Relaxed structures: KTlTe5

In KTlTe5, one K atom in 4 was replaced by Ca, Cs or Ba. All runs used one cell of 28 atoms, in which the atoms and the lattice relaxed.

KTlTe5 (Cm), relaxed in r2SCAN:
{"group": "Cm", "cell": {"a": 11.271, "b": 9.015, "c": 5.697, "beta": 115.82}, "sites": [["K", "2a", 0.0033, 0, 0.9985], ["Te", "2a", 0.3232, 0, 0.6674], ["Te", "4b", 0.2306, 0.2478, 0.9042], ["Te", "4b", 0.423, 0.2425, 0.4219], ["Tl", "2a", 0.1249, 0.5, 0.2927]]}

KTlTe5 (Cm), relaxed in HSE06:
{"group": "Cm", "cell": {"a": 11.305, "b": 9.078, "c": 5.647, "beta": 115.4}, "sites": [["K", "2a", 0.4993, 0.5, 0.9923], ["Te", "2a", 0.3236, 0, 0.668], ["Te", "4b", 0.2317, 0.2429, 0.9074], ["Te", "4b", 0.4226, 0.2374, 0.4204], ["Tl", "2a", 0.127, 0.5, 0.295]]}

Ca substituting for K in KTlTe5 (Cm), 1 in 4, relaxed in r2SCAN:
28
Lattice="2.3678 8.938 -5.2201 -2.3678 8.938 5.2201 10.9309 0 -0.0169" pbc="T T T"
Ca 2.389 8.938 -4.377
Te 9.067 8.938 -3.539
Te 7.275 6.81 -2.31
Te 7.275 11.066 -2.31
Te 1.727 6.639 -2.216
Te 1.727 11.237 -2.216
Tl 10.14 4.456 -1.586
Tl 10.14 13.42 -1.586
Tl 4.781 8.938 -1.347
K 5.472 4.32 -0.023
K 5.472 13.556 -0.023
K 0.046 8.938 0.055
Te 8.165 6.703 0.346
Te 8.165 11.173 0.346
Te 2.521 2.134 0.433
Te 2.521 15.743 0.433
Te 8.503 2.118 0.477
Te 8.503 15.758 0.477
Te 2.876 6.643 0.587
Te 2.876 11.233 0.587
Te 6.56 8.938 1.613
Te 1.104 4.548 1.73
Te 1.104 13.328 1.73
Te 4.901 6.748 2.903
Te 4.901 11.128 2.903
Te -0.61 6.685 2.964
Te -0.61 11.191 2.964
Tl 2.492 8.938 3.687

Ca substituting for K in KTlTe5 (Cm), 1 in 4, relaxed in PBEsol:
28
Lattice="2.355 8.6445 -5.1206 -2.355 8.6445 5.1206 10.7704 0 -0.0625" pbc="T T T"
Ca 2.453 8.645 -4.473
Te 8.91 8.645 -3.517
Te 7.131 6.534 -2.323
Te 7.131 10.755 -2.323
Te 1.75 6.457 -2.197
Te 1.75 10.832 -2.197
Tl 10 4.322 -1.658
Tl 10 12.967 -1.658
Tl 4.753 8.645 -1.395
K 5.359 4.234 -0.075
K 10.724 8.645 -0.089
K 5.359 13.055 -0.075
Te 8.355 2.084 0.435
Te 8.128 6.396 0.444
Te 8.128 10.893 0.444
Te 8.355 15.205 0.435
Te 2.608 2.082 0.552
Te 2.783 6.55 0.596
Te 2.783 10.739 0.596
Te 2.608 15.207 0.552
Te 6.531 8.645 1.568
Te 1.074 4.411 1.704
Te 1.074 12.878 1.704
Te 4.818 6.502 2.81
Te 4.818 10.787 2.81
Te -0.698 6.549 2.9
Te -0.698 10.74 2.9
Tl 2.354 8.645 3.57

Ca substituting for K in KTlTe5 (Cm), 1 in 4, relaxed in HSE06:
28
Lattice="2.363 8.9951 -5.1835 -2.363 8.9951 5.1835 10.927 0 -0.0084" pbc="T T T"
Ca 2.393 8.995 -4.306
Te 9.064 8.995 -3.509
Te 7.278 6.903 -2.314
Te 7.278 11.087 -2.314
Te 1.761 6.647 -2.167
Te 1.761 11.343 -2.167
Tl 10.114 4.5 -1.551
Tl 10.114 13.49 -1.551
Tl 4.771 8.995 -1.331
K 5.47 4.356 -0.005
K 5.47 13.634 -0.005
K 0.036 8.995 0.07
Te 8.14 6.773 0.321
Te 8.14 11.217 0.321
Te 2.509 2.157 0.413
Te 2.509 15.833 0.413
Te 8.499 2.1 0.454
Te 8.499 15.89 0.454
Te 2.854 6.664 0.568
Te 2.854 11.326 0.568
Te 6.568 8.995 1.605
Te 1.109 4.576 1.724
Te 1.109 13.415 1.724
Te -0.607 6.668 2.932
Te 4.943 6.834 2.935
Te 4.943 11.156 2.935
Te -0.607 11.322 2.932
Tl 2.466 8.995 3.634

Cs substituting for K in KTlTe5 (Cm), 1 in 4, relaxed in r2SCAN:
28
Lattice="2.4839 9.11 -5.1382 -2.4839 9.11 5.1382 11.3857 0 -0.0476" pbc="T T T"
Te 9.334 9.11 -3.454
Te 1.884 6.682 -2.177
Te 7.638 6.912 -2.155
Te 7.638 11.308 -2.155
Te 1.884 11.538 -2.177
Tl 5.064 9.11 -1.579
Tl 10.714 4.515 -1.503
Tl 10.714 13.705 -1.503
K 11.35 9.11 -0.072
K 5.654 4.628 -0.016
K 5.654 13.592 -0.016
Te 8.387 2.304 0.457
Te 2.928 2.377 0.46
Te 2.812 6.821 0.455
Te 8.522 6.88 0.494
Te 8.522 11.34 0.494
Te 2.812 11.399 0.455
Te 2.928 15.843 0.46
Te 8.387 15.916 0.457
Te 1.224 4.57 1.683
Te 6.84 9.11 1.683
Te 1.224 13.65 1.683
Te 5.088 6.92 2.928
Te 5.088 11.299 2.928
Te -0.486 6.725 2.955
Te -0.486 11.495 2.955
Tl 2.488 9.11 3.651
Cs 8.855 9.11 5.079

Cs substituting for K in KTlTe5 (Cm), 1 in 4, relaxed in PBEsol:
28
Lattice="2.4963 8.7781 -5.0985 -2.4963 8.7781 5.0985 11.1007 0 -0.2124" pbc="T T T"
Te 9.185 8.778 -3.536
Te 7.478 6.61 -2.295
Te 7.478 10.946 -2.295
Te 1.857 6.48 -2.217
Te 1.857 11.076 -2.217
Tl 10.422 4.353 -1.669
Tl 4.932 8.778 -1.669
Tl 10.422 13.203 -1.669
K 11.02 8.778 -0.265
K 5.468 4.462 -0.145
K 5.468 13.094 -0.145
Te 8.229 2.303 0.42
Te 8.334 6.549 0.442
Te 8.334 11.007 0.442
Te 8.229 15.253 0.42
Te 2.876 2.208 0.497
Te 2.765 6.658 0.489
Te 2.765 10.898 0.489
Te 2.876 15.348 0.497
Te 1.183 4.4 1.64
Te 6.66 8.778 1.553
Te 1.183 13.156 1.64
Te 4.92 6.619 2.78
Te 4.92 10.937 2.78
Te -0.548 6.527 2.867
Te -0.548 11.029 2.867
Tl 2.354 8.778 3.53
Cs 8.53 8.778 4.835

Cs substituting for K in KTlTe5 (Cm), 1 in 4, relaxed in HSE06:
28
Lattice="2.4649 9.2035 -5.0823 -2.4649 9.2035 5.0823 11.443 0 0.0226" pbc="T T T"
Cs 2.463 9.204 -5.069
Te 9.353 9.204 -3.381
Te 1.876 6.711 -2.147
Te 7.649 7.028 -2.086
Te 7.649 11.379 -2.086
Te 1.876 11.696 -2.147
Tl 5.104 9.204 -1.535
Tl 10.777 4.569 -1.442
Tl 10.777 13.839 -1.442
K 11.43 9.204 0.021
K 5.715 4.667 0.067
K 5.715 13.74 0.067
Te 8.43 2.259 0.49
Te 2.929 2.456 0.464
Te 2.813 6.837 0.456
Te 8.555 7 0.529
Te 8.555 11.407 0.529
Te 2.813 11.57 0.456
Te 2.929 15.951 0.464
Te 8.43 16.148 0.49
Te 1.236 4.63 1.669
Te 6.883 9.204 1.709
Te 1.236 13.778 1.669
Te -0.481 6.752 2.938
Te 5.123 7.046 2.939
Te 5.123 11.361 2.939
Te -0.481 11.655 2.938
Tl 2.519 9.204 3.627

Ba substituting for K in KTlTe5 (Cm), 1 in 4, relaxed in r2SCAN:
28
Lattice="2.4105 8.9711 -5.0997 -2.4105 8.9711 5.0997 11.2396 0 0.044" pbc="T T T"
Ba 2.403 8.971 -5.022
Te 9.292 8.971 -3.355
Te 1.762 6.66 -2.25
Te 1.762 11.282 -2.25
Te 7.517 6.827 -2.095
Te 7.517 11.115 -2.095
Tl 10.497 4.52 -1.495
Tl 10.497 13.422 -1.495
Tl 4.891 8.971 -1.415
K 0.047 8.971 0.042
K 5.636 4.458 0.058
K 5.636 13.484 0.058
Te 2.786 2.288 0.504
Te 2.916 6.7 0.542
Te 2.916 11.242 0.542
Te 2.786 15.654 0.504
Te 8.546 2.227 0.556
Te 8.4 6.761 0.565
Te 8.4 11.181 0.565
Te 8.546 15.715 0.556
Te 1.211 4.498 1.646
Te 1.211 13.444 1.646
Te 6.705 8.971 1.742
Te 4.936 6.761 2.885
Te 4.936 11.181 2.885
Te -0.595 6.716 2.959
Te -0.595 11.226 2.959
Tl 2.59 8.971 3.621

Ba substituting for K in KTlTe5 (Cm), 1 in 4, relaxed in PBEsol:
28
Lattice="2.3992 8.6969 -5.0657 -2.3992 8.6969 5.0657 10.9759 0 -0.056" pbc="T T T"
Ba 2.425 8.697 -4.99
Te 9.022 8.697 -3.416
Te 1.781 6.481 -2.232
Te 7.273 6.57 -2.219
Te 7.273 10.824 -2.219
Te 1.781 10.913 -2.232
Tl 10.232 4.354 -1.586
Tl 10.232 13.039 -1.586
Tl 4.821 8.697 -1.47
K 10.935 8.697 -0.071
K 5.467 4.34 -0.036
K 5.467 13.054 -0.036
Te 8.319 2.196 0.511
Te 8.319 15.198 0.511
Te 2.806 2.161 0.575
Te 8.292 6.461 0.552
Te 2.819 6.592 0.56
Te 2.819 10.802 0.56
Te 8.292 10.932 0.552
Te 2.806 15.233 0.575
Te 1.17 4.369 1.645
Te 1.17 13.025 1.645
Te 6.655 8.697 1.657
Te 4.857 6.544 2.802
Te 4.857 10.849 2.802
Te -0.657 6.524 2.865
Te -0.657 10.869 2.865
Tl 2.399 8.697 3.506

Ba substituting for K in KTlTe5 (Cm), 1 in 4, relaxed in HSE06:
28
Lattice="2.4057 9.0344 -5.0435 -2.4057 9.0344 5.0435 11.2889 0 0.0773" pbc="T T T"
Ba 2.428 9.034 -4.923
Te 9.337 9.034 -3.306
Te 1.777 6.67 -2.2
Te 1.777 11.398 -2.2
Te 7.554 6.906 -2.06
Te 7.554 11.163 -2.06
Tl 10.543 4.556 -1.481
Tl 10.543 13.513 -1.481
Tl 4.961 9.034 -1.371
K 5.671 4.504 0.087
K 0.05 9.034 0.063
K 5.671 13.565 0.087
Te 2.772 2.35 0.51
Te 2.903 6.707 0.527
Te 2.903 11.361 0.527
Te 2.772 15.718 0.51
Te 8.581 2.192 0.552
Te 8.42 6.848 0.575
Te 8.42 11.221 0.575
Te 8.581 15.877 0.552
Te 1.221 4.528 1.627
Te 1.221 13.54 1.627
Te 6.745 9.034 1.732
Te 4.976 6.855 2.898
Te 4.976 11.214 2.898
Te -0.614 6.745 2.952
Te -0.614 11.323 2.952
Tl 2.611 9.034 3.564
